Relaxed structures: amorphous Co57B29Si14

A learned potential made each cell by melting and quenching, and DFT then relaxed it at 0 K.

A cell of the glass, with its volume free (29 B, 57 Co and 14 Si atoms), relaxed in r2SCAN:
100
Lattice="9.7236 0 0 0 9.7236 0 0 0 9.7236" pbc="T T T"
Co 5.252 7.877 0
Si 0.926 2.052 0.321
Co 7.887 4.759 0.297
Co 7.776 7.401 0.293
Co 8.892 0.169 0.422
Co 5.171 1.5 0.451
B 7.225 1.324 0.629
Co 0.619 4.416 0.775
Co 1.385 6.917 0.797
Co 3.23 9.139 0.826
Co 3.031 4.589 0.95
Si 3.573 6.766 1.09
Co 8.693 2.57 1.416
B 6.684 3.491 1.352
Co 5.677 5.674 1.499
Co 2.906 1.999 1.559
Co 6.464 9.468 1.621
B 6.46 7.445 1.798
Si 9.605 8.346 1.899
B 4.549 0.35 2.099
Co 9.226 6.098 2.144
B 0.987 2.773 2.184
Si 4.681 3.536 2.219
Co 0.859 0.738 2.263
Co 4.753 7.938 2.542
B 2.87 0.356 2.74
Si 8.306 0.623 2.741
B 0.089 4.176 2.715
Co 6.574 2.09 2.769
Si 1.715 5.8 2.771
Co 7.755 4.307 2.887
Co 1.903 8.23 2.984
Co 7.713 7.984 3.202
Co 3.887 5.494 3.301
Co 2.19 3.588 3.532
Co 4.208 1.787 3.615
Si 5.912 0.096 3.791
B 8.17 6.034 3.802
Co 6.172 6.239 3.79
Co 9.505 2.496 3.866
B 9.625 7.194 3.852
B 4.314 7.205 4.315
Co 9.592 9.178 4.304
B 7.574 3.077 4.378
B 4.181 3.828 4.362
Co 3.696 9.129 4.366
Co 1.851 1.015 4.482
Co 0.256 5.253 4.519
Co 2.421 6.859 4.944
Co 7.575 1.183 5.034
B 7.634 8.946 5.032
B 1.884 8.786 5.121
Co 5.821 2.972 5.248
Co 7.534 4.859 5.348
Co 5.848 8.1 5.349
Co 8.23 7.144 5.435
Si 2.549 4.714 5.564
Co 3.262 2.504 5.684
Co 5.034 0.761 5.804
Si 0.002 1.279 5.846
Co 4.649 5.842 5.765
Co 0.898 3.307 6.141
Si 0.56 7.551 6.253
B 4.418 3.964 6.351
B 9.208 4.73 6.381
B 6.562 6.313 6.41
Co 3.748 8.397 6.607
B 6.699 9.707 6.568
Co 8.151 2.953 6.718
Co 8.71 9.213 6.707
B 3.088 6.518 6.846
B 6.412 1.81 6.863
B 3.445 0.767 7.009
B 1.96 1.818 7.048
Co 1.605 9.519 7.018
Co 6.14 4.411 7.242
Co 1.264 5.632 7.188
Co 4.59 2.499 7.71
Co 8.216 5.914 7.692
B 4.678 6.975 7.662
Co 6.621 7.965 7.669
Co 0.178 1.624 8.048
Co 3.809 5.042 8.079
Co 5.138 0.16 8.163
Co 7.514 0.898 8.244
Si 9.464 4.038 8.359
B 3.289 9.173 8.382
Co 1.941 3.506 8.49
Co 0.12 7.687 8.487
Co 2.771 7.3 8.618
B 8.278 8.778 8.572
Si 7.137 2.956 8.806
Co 2.749 1.254 8.9
Si 6.162 5.963 8.892
B 1.812 5.472 9.119
Si 1.275 9.287 9.405
B 6.751 9.277 9.411
B 3.674 2.943 9.532
Co 5.36 3.942 9.625
B 9.395 6.089 9.636

A cell of the glass, with its volume free (29 B, 57 Co and 14 Si atoms), relaxed in r2SCAN:
100
Lattice="9.7495 0 0 0 9.7495 0 0 0 9.7495" pbc="T T T"
B 2.553 9.349 0.02
Si 8.598 9.103 0.224
Co 2.32 7.349 0.339
Si 4.506 8.079 0.302
B 4.896 4.65 0.416
B 6.033 1.575 0.641
Co 6.155 6.333 0.63
Co 0.974 5.134 0.745
Co 0.924 0.663 0.763
B 2.955 1.152 0.888
Co 4.359 2.698 0.882
Co 6.66 3.77 1.027
Si 8.456 5.461 1.047
Co 6.361 9.257 1.016
Co 8.165 1.571 1.068
Si 0.572 7.899 1.454
B 4.623 0.563 1.605
Co 1.89 2.848 1.584
Co 3.332 4.847 1.669
Co 8.011 7.547 1.87
Co 2.783 9.187 2.046
B 2.022 6.411 2.124
B 0.192 1.845 2.207
B 5.252 5.475 2.193
Co 4.012 7.019 2.227
Co 9.315 3.754 2.457
Co 6.121 1.554 2.618
B 1.529 4.59 2.637
B 6.056 7.218 2.585
Co 9.395 9.579 2.585
B 1.549 0.726 2.894
Co 3.544 1.634 2.936
B 7.279 3.202 2.883
Co 7.166 5.291 2.935
Co 0.142 6.148 2.869
Co 5.049 3.746 3.107
Co 5.051 9.022 3.18
Si 7.276 9.438 3.205
B 2.97 3.598 3.255
Co 8.495 1.745 3.636
B 8.929 7.802 3.611
Co 1.18 8.221 3.803
Co 1.342 2.417 4.024
Co 2.455 5.817 4.085
B 8.318 3.726 4.279
Co 5.049 6.053 4.335
Si 3.394 7.888 4.308
B 0.541 0.465 4.401
Co 7.074 7.473 4.381
Si 0.5 4.622 4.484
Si 5.08 0.96 4.701
Co 6.492 2.732 4.73
Co 2.612 0.4 4.786
Co 3.787 2.823 5.028
Co 8.665 9.23 5.101
Si 7.145 5.346 5.176
B 3.697 4.833 5.345
Co 9.559 6.743 5.258
B 5.309 4.222 5.44
Si 8.421 1.942 5.786
Co 4.675 8.857 5.913
B 5.774 7.159 6.002
Co 1.961 4.006 6.058
Co 1.694 8.207 6.069
B 6.832 8.597 6.122
B 2.263 1.973 6.203
Co 9.013 4.36 6.246
B 5.472 2.596 6.415
Co 0.573 0.675 6.526
Co 6.558 0.793 6.524
Co 3.755 6.583 6.486
B 2.512 0.155 6.784
Co 6.797 3.953 6.863
Co 7.662 6.778 6.868
Co 4.097 1.311 6.987
B 9.653 7.782 7.048
Co 4.322 4.038 7.276
B 9.474 6.031 7.259
Si 0.667 2.776 7.39
B 2.718 5.08 7.607
Co 8.331 9.137 7.599
Si 1.776 6.843 7.926
Co 8.34 1.938 7.969
Co 5.774 8.082 7.987
Co 3.346 8.589 8.042
Si 6.024 5.641 8.074
Co 0.843 4.821 8.189
Co 2.197 1.244 8.495
Co 0.895 8.89 8.511
B 3.861 2.414 8.64
Co 5.882 2.536 8.577
Si 6.728 0.433 8.746
B 0.145 1.004 8.679
Co 8.179 4.794 8.652
Co 4.038 5.999 8.934
Co 9.322 6.958 9.145
Co 4.503 0.55 9.333
Co 2.748 3.904 9.26
B 7.743 3.023 9.406
Co 0.15 2.926 9.692

A cell of the glass, with its volume free (29 B, 57 Co and 14 Si atoms), relaxed in r2SCAN:
100
Lattice="9.7318 0 0 0 9.7318 0 0 0 9.7318" pbc="T T T"
Co 3.606 1.128 0.103
B 6.646 3.263 0.078
Si 8.68 5.963 0.073
B 3.01 8.736 0.166
Co 8.564 3.748 0.374
Co 7.644 0.031 0.539
Co 1.437 7.441 0.53
B 0.706 3.145 0.559
Co 4.848 6.791 0.744
B 1.858 1.866 1.005
B 5.537 0.64 1.092
Co 4.862 3.623 1.07
Co 0.785 5.106 1.126
B 9.731 9.142 1.147
B 6.055 8.55 1.17
Co 9.53 1.497 1.267
Co 3.118 5.388 1.615
Co 2.013 9.686 1.748
Co 6.963 2.254 1.761
B 2.993 3.106 1.775
Co 9.038 7.36 1.84
Co 7.047 4.897 1.857
B 2.959 7.57 1.867
Co 4.265 9.025 1.946
B 8.364 9.194 2.321
Si 9.37 3.439 2.417
B 5.116 5.241 2.354
Co 4.372 1.617 2.49
Co 6.667 7.125 2.452
Si 1.201 6.678 2.819
Co 6.485 9.727 2.811
B 5.908 3.583 2.916
B 2.016 4.294 2.907
Co 4.427 6.925 3.129
Co 1.848 2.184 3.184
Co 0.311 0.003 3.262
B 2.896 0.455 3.435
Si 8.211 1.334 3.488
Co 3.947 3.767 3.487
Si 8.274 5.973 3.692
Co 2.491 8.252 3.886
Co 7.882 3.677 4.039
Co 0.473 4.7 4.033
B 5.925 8.2 3.965
Co 8.042 8.28 4.142
Co 6.02 2.06 4.218
Co 2.772 5.718 4.211
Co 5.885 5.058 4.275
Co 4.544 9.708 4.451
Si 3.804 1.974 4.936
Si 0.313 2.387 4.911
B 4.524 7.809 4.896
Si 0.398 8.395 4.997
Co 2.034 0.527 5.342
Si 6.746 0.106 5.384
Co 9.004 0.531 5.515
Co 2.277 3.498 5.49
B 4.076 4.794 5.464
Co 6.448 6.916 5.583
B 7.511 5.026 5.686
Co 9.159 6.47 5.713
Si 7.626 2.405 5.929
B 3.43 8.734 5.896
Si 1.491 5.514 6.02
Co 9.318 4.065 6.332
Co 4.036 6.636 6.275
Co 1.825 7.656 6.412
B 4.104 3.371 6.492
Co 5.449 1.91 6.677
Co 5.63 4.737 6.757
Co 7.858 8.326 6.821
Co 5.244 8.951 6.801
Si 0.759 0.686 7.219
B 9.702 7.697 7.195
Co 2.789 2.137 7.561
B 1.299 3.881 7.622
Co 3.083 4.764 7.597
Co 7.841 5.823 7.586
Co 2.919 9.413 7.713
Co 8.057 0.829 7.766
Si 5.617 6.907 7.888
B 4.511 0.791 7.981
Co 7.48 3.316 7.951
Co 0.762 6.025 8.148
B 9.26 4.39 8.331
B 1.365 8.166 8.3
B 6.94 9.055 8.441
Co 0.176 2.472 8.512
Si 4.812 3.273 8.479
Co 3.249 7.098 8.555
Co 9.138 8.238 9.002
Co 6.054 1.471 9.103
Co 6.177 5.089 9.243
Co 4.989 8.92 9.231
Co 1.19 0.234 9.361
B 4.07 5.172 9.423
B 8.032 1.92 9.492
B 2.295 5.576 9.455
Co 2.536 3.491 9.625
Co 7.003 7.42 9.614

A cell of the glass, with its volume free (29 B, 57 Co and 14 Si atoms), relaxed in r2SCAN:
100
Lattice="9.7413 0 0 0 9.7413 0 0 0 9.7413" pbc="T T T"
Co 8.397 8.606 0.048
B 7.234 0.513 0.085
Co 7.16 6.485 0.076
B 7.378 4.356 0.156
Co 1.229 6.428 0.233
Si 1.594 8.992 0.279
Co 2.59 4.148 0.586
Si 2.967 1.829 0.748
Co 8.99 3.067 0.682
B 0.629 4.433 0.687
B 9.039 6.765 0.799
Co 3.602 7.734 0.863
Co 5.967 8.94 0.98
B 1.134 2.747 1.193
B 6.085 1.222 1.313
B 6.312 5.113 1.424
B 2.66 5.959 1.441
Co 5.191 3.056 1.715
Co 8.358 5.115 1.823
Co 8.271 0.577 1.879
B 8.119 8.055 1.911
Co 1.509 0.694 2.039
Co 0.458 7.957 1.972
Co 4.418 5.42 2.07
Co 4.279 0.776 2.312
Si 7.45 2.775 2.418
Co 6.535 6.919 2.384
B 2.732 8.889 2.352
Co 1.058 5.22 2.615
Co 2.773 3.02 2.76
Co 0.079 2.464 2.864
Co 4.673 8.143 3.005
Co 2.691 6.972 3.066
Si 6.591 9.431 3.147
Co 6.407 4.652 3.395
B 4.501 3.981 3.518
B 2.889 4.877 3.64
B 0.076 0.568 3.665
B 0.409 7.039 3.784
Co 8.669 8.61 3.768
Si 8.003 6.287 3.906
B 3.262 9.739 3.93
B 3.88 1.665 4.111
Co 1.482 8.793 4.121
Co 7.929 1.262 4.324
Co 5.72 2.448 4.255
Co 8.53 3.899 4.256
Co 1.882 1.475 4.363
B 0.044 5.418 4.489
Co 1.25 3.798 4.614
Co 4.44 5.786 4.656
Co 5.195 0.212 4.798
B 0.004 2.13 4.806
Co 6.39 7.695 4.78
Co 1.776 6.179 5.044
Si 3.813 7.949 5.081
Co 3.511 3.348 5.163
B 5.465 4.132 5.2
B 7.118 3.445 5.563
Co 9.192 7.125 5.767
Si 7.746 9.156 5.847
Co 0.129 0.287 5.872
Co 7.079 5.421 5.853
Co 2.947 0.023 6.047
Si 6.567 1.56 6.351
Si 1.639 2.183 6.436
Co 9.503 4.606 6.435
Si 1.528 8.082 6.352
Co 8.711 2.4 6.457
Si 5.458 6.81 6.54
Si 2.275 4.578 6.707
Co 4.42 1.842 6.841
Co 3.315 6.575 6.884
Co 4.739 4.487 7.057
Co 5.551 9.193 7.058
B 8.452 5.951 7.402
Co 0.994 6.281 7.649
Co 7.478 7.64 7.56
Co 7.208 3.855 7.733
B 0.176 1.279 7.75
B 3.882 0.196 7.858
Co 7.923 0.556 7.953
B 6.548 5.701 7.993
Co 0.287 8.837 8.05
B 5.52 2.866 8.216
Co 2.23 1.087 8.349
Co 2.873 8.339 8.341
Co 0.966 3.28 8.378
B 8.68 2.495 8.52
Si 3.403 3.18 8.469
B 9.126 7.052 8.721
Co 5.175 7.172 8.683
B 6.539 8.864 8.835
Co 9.058 5.067 9.078
Si 3.349 5.922 9.067
B 4.65 8.992 9.14
Co 4.753 1.271 9.34
Co 5.37 4.595 9.431
Co 6.847 2.406 9.602
Co 0.117 1.011 9.702
